Relaxed surfaces of Cd4SbP3 (P21)

Miller indices refer to the conventional cell with roughly a = 6.0 Å, b = 7.7 Å, c = 8.0 Å, beta = 90.5°. A slab's termination, or an adsorbate's site, needn't be the most stable one. Unless it was free, the lattice is the bulk crystal's, which may come from another functional.

A (001) slab (16 Cd, 12 P and 4 Sb atoms), relaxed in r2SCAN+rVV10:
32
Lattice="5.9706 0 0 0 7.7353 0 0 0 28.5946" pbc="T T F"
Sb 5.261 4.128 7.208
P 3.746 0.333 7.631
Cd 0.056 6.672 7.846
Cd 2.904 2.657 7.937
P 0.738 3.255 9.122
P 2.291 7.18 9.051
Cd 3.505 4.999 9.504
Cd 5.446 1.122 9.608
Cd 2.706 0.953 11.106
Cd 0.488 4.914 11.079
P 3.682 3.32 11.507
P 5.081 7.046 11.504
P 2.254 4.186 12.966
Sb 0.768 0.385 13.087
Cd 5.653 2.923 13.125
Cd 3.305 6.526 13.43
Cd 2.534 2.659 15.165
Sb 5.071 4.253 15.507
Cd 0.186 6.791 15.47
P 3.586 0.318 15.628
P 0.759 3.178 17.091
P 2.158 7.187 17.088
Cd 5.351 1.046 17.515
Cd 3.133 4.82 17.488
Cd 0.393 4.99 18.987
Cd 2.335 1.131 19.09
P 3.548 3.313 19.543
P 5.101 7.123 19.472
Cd 5.784 2.804 20.748
Cd 2.935 6.525 20.657
P 2.093 4.2 20.963
Sb 0.579 0.26 21.386

A (001) slab (16 Cd, 12 P and 4 Sb atoms), relaxed in r2SCAN+rVV10:
32
Lattice="5.9706 0 0 0 7.7353 0 0 0 28.8212" pbc="T T F"
P 5.034 7.033 7.496
Cd 3.181 1.04 7.594
P 3.679 3.469 7.647
Cd 0.021 4.777 7.988
Sb 0.776 0.437 8.948
P 2.249 4.241 9.151
Cd 5.193 2.575 9.628
Cd 3.441 6.499 9.591
Cd 2.381 2.702 11.291
Cd 0.438 6.698 11.284
P 3.642 0.42 11.674
Sb 5.032 4.347 11.765
P 2.185 7.304 13.122
P 0.727 3.238 13.302
Cd 5.622 0.887 13.43
Cd 2.95 4.902 13.628
Cd 2.823 1.035 15.193
Cd 0.151 4.755 15.392
P 5.047 7.106 15.52
P 3.589 3.436 15.699
Sb 0.742 0.479 17.056
P 2.132 4.288 17.147
Cd 5.336 2.831 17.538
Cd 3.393 6.569 17.53
Cd 2.332 2.631 19.23
Cd 0.581 6.443 19.194
P 3.525 0.373 19.67
Sb 4.998 4.304 19.873
Cd 5.753 0.91 20.833
Cd 2.593 4.908 21.227
P 2.094 7.337 21.174
P 0.74 3.165 21.326

A (100) slab (16 Cd, 12 P and 4 Sb atoms), relaxed in r2SCAN+rVV10 with the first 16 atoms held:
32
Lattice="7.7353 0 0 0 7.9904 0 0 0 24.9064" pbc="T T F"
P 7.238 2.651 10.309
P 4.229 6.643 10.303
Cd 2.69 0.812 10.636
Cd 0.994 4.692 10.922
Cd 4.862 3.151 11.127
Cd 6.558 7.031 11.413
P 0.362 1.2 11.746
P 3.371 5.192 11.739
Sb 4.287 1.22 13.16
P 7.061 5.054 13.172
Cd 0.914 3.032 13.715
Cd 2.878 6.877 13.678
Cd 6.745 0.917 14.342
Cd 4.781 4.762 14.305
P 3.194 2.74 14.847
Sb 0.419 6.574 14.859
Sb 4.341 1.355 6.782
P 7.038 4.985 7.06
Cd 2.962 7.241 7.902
Cd 0.978 3.405 8.043
Cd 6.54 0.954 8.399
Cd 4.967 4.726 8.466
P 3.29 2.665 8.737
Sb 0.367 6.583 8.734
P 7.282 2.58 16.38
P 4.171 6.558 16.362
Cd 2.506 0.643 16.518
Cd 1.309 4.477 16.712
Cd 4.989 3.428 17.081
Cd 6.416 7.435 17.143
P 0.382 1.155 17.87
P 3.405 5.178 17.933

A (111) slab (24 Cd, 18 P and 6 Sb atoms), relaxed in r2SCAN+rVV10 with the first 18 atoms held:
48
Lattice="9.7716 0 0 3.6883 9.3099 0 0 0 26.2713" pbc="T T F"
Cd 5.173 0.196 10.969
Cd 9.753 0.144 11.246
Cd 3.166 2.696 11.353
P 2.479 0.132 11.816
Cd 7.083 6.986 11.993
Cd 11.79 6.884 12.355
Sb 10.082 4.589 12.463
P 4.397 6.034 12.789
P 10.246 8.865 13.028
P 8.122 1.109 13.233
P 4.191 3.941 13.484
Cd 6.711 3.32 13.75
P 8.194 5.568 13.814
Sb 2.321 0.426 14.314
Cd 1.534 3.085 14.406
Cd 4.991 0.388 14.95
Cd 5.213 7.08 15.025
Cd 9.793 7.028 15.303
P 6.078 2.67 7.689
Cd 3.872 3.999 7.881
Sb 4.067 6.985 8.013
Cd 7.642 4.537 8.141
Cd 6.816 0.26 8.35
P 8.109 8.552 8.637
Cd 5.662 9.301 8.683
P 10.141 2.023 8.819
P 1.859 3.56 9.321
P 8.091 6.558 9.536
P 12.049 7.939 9.586
Cd 10.546 5.838 9.753
Sb 5.961 2.938 10.303
Cd 5.129 5.72 10.266
Cd 8.698 2.757 10.868
Cd 9.336 0.231 15.357
Cd 3.436 4.512 15.976
P 12.291 7.017 16.132
Cd 7.958 4.41 16.332
Sb 6.222 2.235 16.692
P 10.262 3.406 16.733
P 6.753 6.515 16.997
P 8.241 8.081 17.355
Cd 3.039 0.859 17.626
P 10.276 1.388 17.555
P 4.292 3.204 17.998
Cd 7.894 0.64 18.204
Cd 10.748 5.226 18.299
Cd 4.926 5.697 18.503
Sb 12.369 7.308 18.741

A (102) slab (32 Cd, 24 P and 8 Sb atoms), relaxed in r2SCAN+rVV10 with the first 26 atoms held:
64
Lattice="7.7353 0 0 0 14.4225 0 0 0 26.5794" pbc="T T F"
Cd 0.914 11.452 10.754
Sb 0.419 3.039 11.021
P 3.194 10.351 11.148
P 0.362 7.084 11.441
P 3.371 14.298 11.435
P 4.229 1.879 11.83
P 7.238 9.087 11.837
P 7.061 13.034 12.124
Sb 4.287 5.924 12.251
Cd 4.781 11.933 12.517
Cd 6.745 4.776 12.662
Cd 4.862 8.69 12.71
Cd 6.558 1.178 12.774
Cd 2.69 2.814 13.806
Cd 0.994 9.724 13.87
Cd 2.878 13.639 13.917
Cd 0.914 6.481 14.062
Sb 0.419 12.491 14.328
P 3.194 5.38 14.455
P 0.362 2.113 14.749
P 3.371 9.328 14.742
P 7.238 4.116 15.145
P 4.229 11.331 15.138
P 7.061 8.064 15.432
Sb 4.287 0.953 15.559
Cd 4.781 6.963 15.825
Sb 0.167 8.072 7.01
P 3.408 0.912 7.26
Cd 2.722 8.826 7.735
Cd 1.031 5.502 7.799
Cd 2.658 12.966 7.812
Cd 1.147 1.747 7.905
P 3.431 4.897 8.178
P 0.334 12.153 8.226
Cd 4.876 2.672 8.32
P 7.269 14.109 8.602
P 7.231 3.56 8.703
P 4.197 6.816 8.717
Sb 4.323 10.852 8.902
Cd 6.925 9.759 9.076
Cd 4.85 14.004 9.298
Cd 6.623 6.57 9.351
Cd 3.112 3.922 10.592
Cd 0.965 0.216 10.709
Cd 2.68 7.758 10.668
Cd 4.832 3.775 15.871
Cd 6.547 10.656 15.912
Cd 6.98 0.069 15.988
Cd 2.755 11.844 17.229
Cd 0.982 4.41 17.281
Cd 3.057 8.655 17.503
Sb 0.455 7.562 17.678
P 3.363 0.431 17.876
P 0.33 11.598 17.862
P 3.402 4.305 17.977
Cd 1.008 1.32 18.259
P 4.202 6.262 18.353
P 7.299 13.517 18.402
Cd 5.015 2.245 18.674
Cd 6.526 5.449 18.768
Cd 6.589 9.588 18.844
Cd 4.899 12.912 18.78
P 7.276 3.08 19.319
Sb 4.035 10.342 19.569
